Relaxed surfaces of ScNiMg2 (P4mm)

Miller indices refer to the conventional cell with roughly a = 3.2 Å, c = 15.1 Å. A slab's termination, or an adsorbate's site, needn't be the most stable one. Unless it was free, the lattice is the bulk crystal's, which may come from another functional.

A (001) slab (4 Mg, 2 Ni and 2 Sc atoms), relaxed in RPBE with the first 3 atoms held:
8
Lattice="3.2136 0 0 0 3.2136 0 0 0 28.055" pbc="T T F"
Mg 1.607 1.607 6.25
Mg 0 0 8.471
Mg 1.607 1.607 10.706
Sc 0 0 13.112
Ni 1.607 1.607 14.639
Sc 0 0 16.268
Ni 1.607 1.607 17.773
Mg 0 0 19.286

A (001) slab with H added as an adsorbate (1 H, 16 Mg, 8 Ni and 8 Sc atoms), relaxed in RPBE with the first 12 atoms held:
33
Lattice="6.4273 0 0 0 6.4273 0 0 0 28.055" pbc="T T F"
Mg 1.607 1.607 6.25
Mg 4.82 1.607 6.25
Mg 1.607 4.82 6.25
Mg 4.82 4.82 6.25
Mg 0 0 8.471
Mg 3.214 0 8.471
Mg 0 3.214 8.471
Mg 3.214 3.214 8.471
Mg 1.607 1.607 10.706
Mg 4.82 1.607 10.706
Mg 1.607 4.82 10.706
Mg 4.82 4.82 10.706
Sc 3.222 3.222 13.114
Sc 6.419 3.222 13.114
Sc 3.222 6.419 13.114
Sc 6.419 6.419 13.114
Ni 1.607 1.607 14.558
Ni 4.82 1.607 14.685
Ni 1.607 4.82 14.685
Ni 4.82 4.82 14.707
Sc 0.013 0.013 16.296
Sc 3.2 0.013 16.296
Sc 0.013 3.2 16.296
Sc 3.2 3.2 16.296
Ni 4.82 1.607 17.798
Ni 1.607 4.82 17.798
Ni 4.82 4.82 17.789
Ni 1.607 1.607 18.095
Mg 3.244 3.244 19.354
Mg 6.397 3.244 19.354
Mg 3.244 6.397 19.354
Mg 6.397 6.397 19.354
H 1.607 1.607 19.738

A (001) slab with H added as an adsorbate (1 H, 16 Mg, 8 Ni and 8 Sc atoms), relaxed in RPBE with the first 20 atoms held:
33
Lattice="6.4273 0 0 0 6.4273 0 0 0 28.055" pbc="T T F"
Mg 0 0 6.248
Mg 3.214 0 6.248
Mg 0 3.214 6.248
Mg 3.214 3.214 6.248
Ni 1.607 1.607 7.767
Ni 4.82 1.607 7.767
Ni 1.607 4.82 7.767
Ni 4.82 4.82 7.767
Sc 0 0 9.271
Sc 3.214 0 9.271
Sc 0 3.214 9.271
Sc 3.214 3.214 9.271
Ni 1.607 1.607 10.905
Ni 4.82 1.607 10.905
Ni 1.607 4.82 10.905
Ni 4.82 4.82 10.905
Sc 0 0 12.43
Sc 3.214 0 12.43
Sc 0 3.214 12.43
Sc 3.214 3.214 12.43
Mg 1.607 1.59 14.836
Mg 1.607 4.837 14.836
Mg 4.82 1.605 14.878
Mg 4.82 4.823 14.878
Mg 0.026 3.214 17.043
Mg 3.187 3.214 17.043
Mg 0.035 0 17.106
Mg 3.178 0 17.106
Mg 4.82 1.622 19.188
Mg 4.82 4.805 19.188
Mg 1.607 1.695 19.44
Mg 1.607 4.732 19.44
H 1.607 3.214 20.623

A (001) slab with CO added as an adsorbate (1 C, 16 Mg, 8 Ni, 1 O and 8 Sc atoms), relaxed in RPBE with the first 12 atoms held:
34
Lattice="6.4273 0 0 0 6.4273 0 0 0 28.055" pbc="T T F"
Mg 1.607 1.607 6.25
Mg 4.82 1.607 6.25
Mg 1.607 4.82 6.25
Mg 4.82 4.82 6.25
Mg 0 0 8.471
Mg 3.214 0 8.471
Mg 0 3.214 8.471
Mg 3.214 3.214 8.471
Mg 1.607 1.607 10.706
Mg 4.82 1.607 10.706
Mg 1.607 4.82 10.706
Mg 4.82 4.82 10.706
Sc 3.232 3.232 13.113
Sc 6.409 3.232 13.113
Sc 3.232 6.409 13.113
Sc 6.409 6.409 13.113
Ni 1.607 1.607 14.426
Ni 4.82 1.607 14.685
Ni 1.607 4.82 14.685
Ni 4.82 4.82 14.781
Sc 0.03 0.03 16.287
Sc 3.183 0.03 16.287
Sc 0.03 3.183 16.287
Sc 3.183 3.183 16.287
Ni 4.82 4.82 17.735
Ni 4.82 1.607 17.755
Ni 1.607 4.82 17.755
Ni 1.607 1.607 18.492
Mg 3.308 3.308 19.312
Mg 6.333 3.308 19.312
Mg 3.308 6.333 19.312
Mg 6.333 6.333 19.312
C 1.607 1.607 20.284
O 1.607 1.607 21.491

A (001) slab with CO added as an adsorbate (1 C, 16 Mg, 8 Ni, 1 O and 8 Sc atoms), relaxed in RPBE with the first 12 atoms held:
34
Lattice="6.4273 0 0 0 6.4273 0 0 0 28.055" pbc="T T F"
Mg 1.607 1.607 6.25
Mg 4.82 1.607 6.25
Mg 1.607 4.82 6.25
Mg 4.82 4.82 6.25
Mg 0 0 8.471
Mg 3.214 0 8.471
Mg 0 3.214 8.471
Mg 3.214 3.214 8.471
Mg 1.607 1.607 10.706
Mg 4.82 1.607 10.706
Mg 1.607 4.82 10.706
Mg 4.82 4.82 10.706
Sc 3.214 3.216 13.115
Sc 6.426 3.218 13.096
Sc 3.214 6.425 13.115
Sc 6.426 6.423 13.096
Ni 1.595 1.607 14.627
Ni 4.828 1.607 14.634
Ni 1.616 4.82 14.653
Ni 4.815 4.82 14.674
Sc 3.211 0.002 16.299
Sc 0.007 3.225 16.256
Sc 3.211 3.211 16.299
Sc 0.007 6.416 16.256
Ni 4.847 1.607 17.682
Ni 1.647 4.82 17.754
Ni 1.655 1.607 17.878
Ni 4.82 4.82 17.852
Mg 6.419 0.001 19.333
Mg 6.419 3.213 19.333
Mg 3.31 0 19.393
Mg 3.31 3.214 19.393
C 1.573 1.607 19.772
O 2.607 1.607 20.623

A (001) slab with CO added as an adsorbate (1 C, 16 Mg, 8 Ni, 1 O and 8 Sc atoms), relaxed in RPBE with the first 20 atoms held:
34
Lattice="6.4273 0 0 0 6.4273 0 0 0 28.055" pbc="T T F"
Mg 0 0 6.248
Mg 3.214 0 6.248
Mg 0 3.214 6.248
Mg 3.214 3.214 6.248
Ni 1.607 1.607 7.767
Ni 4.82 1.607 7.767
Ni 1.607 4.82 7.767
Ni 4.82 4.82 7.767
Sc 0 0 9.271
Sc 3.214 0 9.271
Sc 0 3.214 9.271
Sc 3.214 3.214 9.271
Ni 1.607 1.607 10.905
Ni 4.82 1.607 10.905
Ni 1.607 4.82 10.905
Ni 4.82 4.82 10.905
Sc 0 0 12.43
Sc 3.214 0 12.43
Sc 0 3.214 12.43
Sc 3.214 3.214 12.43
Mg 1.605 1.602 14.845
Mg 4.822 1.602 14.845
Mg 1.601 4.821 14.848
Mg 4.826 4.821 14.848
Mg 0 3.194 17.034
Mg 3.214 3.19 17.114
Mg 3.214 6.419 17.077
Mg 0 0.014 17.151
Mg 1.584 4.792 19.316
Mg 4.843 4.792 19.316
Mg 1.614 1.574 19.376
Mg 4.813 1.574 19.376
C 0 6.322 19.55
O 0 0.986 20.456
